Relaxed structures: β-Al0.25In0.25Ga1.5O3/β-Al0.5In0.5GaO3 on β-In0.25Ga1.75O3(010)

Each layer is strained to the substrate's lattice, and an alloy is one ordered cell. In a superlattice, the layers' middles were held while the interfaces relaxed.

A superlattice of the two layers (Al11Ga34In11O84), relaxed in r2SCAN:
140
Lattice="5.861 0 0 -2.866 12.1013 0 0 0 21.5836" pbc="T T T"
O 2.936 6.272 0.015
In 0.001 8.02 0.032
Ga 1.302 1.79 1.497
O 1.509 3.837 1.529
O 4.394 4.004 1.514
Ga 0.049 4.976 1.542
Al 1.625 10.25 1.52
O -1.38 11.984 1.53
O 1.485 12.09 1.513
Ga 2.989 7.274 1.576
O 1.45 8.31 1.614
O -1.279 8.145 1.679
O 0.137 6.076 3.033
Ga 4.356 0.97 3.065
O 0.123 1.844 3.051
O 2.748 1.932 3.068
In 3.022 4.1 3.065
O 2.927 6.245 3.09
Ga 0.018 8.064 3.1
O 0.228 10.057 3.065
O 2.752 10.175 3.063
Ga -1.431 10.949 3.053
Ga 1.314 1.796 4.588
O 1.51 3.881 4.588
O 4.425 4.068 4.588
Ga 0.071 5.063 4.588
Ga 3.01 7.314 4.588
O -1.201 8.122 4.588
O 1.406 8.274 4.588
Al 1.587 10.187 4.588
O -1.39 11.961 4.588
O 1.456 12.034 4.588
Ga 4.348 0.96 6.117
O 0.119 1.828 6.117
O 2.749 1.942 6.117
In 3.026 4.138 6.117
O 0.155 6.098 6.117
O 2.96 6.292 6.117
Ga 0.009 8.052 6.117
O 0.221 10.037 6.117
O 2.752 10.132 6.117
Ga -1.442 10.937 6.117
O 1.503 3.872 7.646
Ga 3.009 7.3 7.648
O -1.2 8.103 7.627
O -1.386 11.972 7.642
Ga 1.303 1.793 7.666
O 4.427 4.057 7.651
Ga 0.068 5.063 7.655
O 1.413 8.28 7.652
Al 1.596 10.216 7.662
O 1.466 12.061 7.66
Ga 0.018 8.069 9.131
Ga 4.373 0.991 9.196
O 0.162 1.826 9.248
O 2.74 1.924 9.226
In 3.014 4.094 9.175
O 0.146 6.069 9.211
O 2.928 6.239 9.153
O 0.226 10.065 9.17
O 2.763 10.196 9.182
Ga -1.424 10.985 9.198
O -1.272 8.138 10.558
O 1.455 8.316 10.628
Al 1.342 1.788 10.747
O 1.494 3.781 10.713
O 4.383 4.015 10.726
Ga 0.057 4.956 10.699
Ga 2.992 7.273 10.668
Al 1.632 10.254 10.727
O -1.377 12.038 10.714
O 1.481 12.085 10.731
O 2.933 6.273 12.234
In 0.004 8.018 12.214
Ga 4.384 1.02 12.264
O 0.198 1.818 12.274
O 2.726 1.917 12.251
In 2.981 4.103 12.255
O 0.15 5.892 12.29
O 0.266 10.17 12.258
O 2.795 10.217 12.261
Ga -1.404 11.048 12.269
O 4.367 0.026 13.816
Al 1.329 1.789 13.819
O 1.496 3.744 13.811
O 4.344 3.956 13.813
Ga 0.03 4.87 13.819
Ga 2.968 7.24 13.811
O -1.344 8.157 13.797
O 1.493 8.35 13.806
Al 1.659 10.294 13.821
O -1.371 12.058 13.811
Ga 4.389 1.033 15.367
O 0.199 1.833 15.367
O 2.722 1.909 15.367
In 2.975 4.069 15.367
O 0.111 5.876 15.367
O 2.884 6.225 15.367
In 0.02 8.032 15.367
O 0.273 10.192 15.367
O 2.796 10.269 15.367
Ga -1.393 11.069 15.367
O 4.368 0.038 16.922
Al 1.328 1.788 16.922
O 1.49 3.745 16.922
O 4.345 3.953 16.922
Ga 0.028 4.873 16.922
Ga 2.967 7.228 16.922
O -1.35 8.148 16.922
O 1.505 8.356 16.922
Al 1.667 10.313 16.922
O -1.373 12.063 16.922
Ga 4.389 1.03 18.472
O 0.198 1.831 18.462
O 2.721 1.906 18.47
In 2.974 4.078 18.469
O 0.118 5.879 18.464
O 2.895 6.234 18.482
In 0.015 8.025 18.48
O 0.275 10.184 18.463
O 2.798 10.252 18.464
Ga -1.393 11.052 18.462
O 4.363 0.006 20.007
Al 1.344 1.784 19.992
O 1.5 3.751 20.016
O 4.348 3.963 20.012
Ga 0.035 4.869 20.011
Ga 2.969 7.247 20.031
O -1.353 8.18 20.041
O 1.489 8.346 20.029
Al 1.657 10.282 20.007
O -1.375 12.047 20.015
O 0.165 1.83 21.494
O 2.735 1.921 21.517
O 0.14 5.902 21.533
Ga -1.411 11.022 21.546
Ga 4.371 1.003 21.55
In 2.99 4.102 21.569
O 0.268 10.167 21.568
O 2.786 10.205 21.566
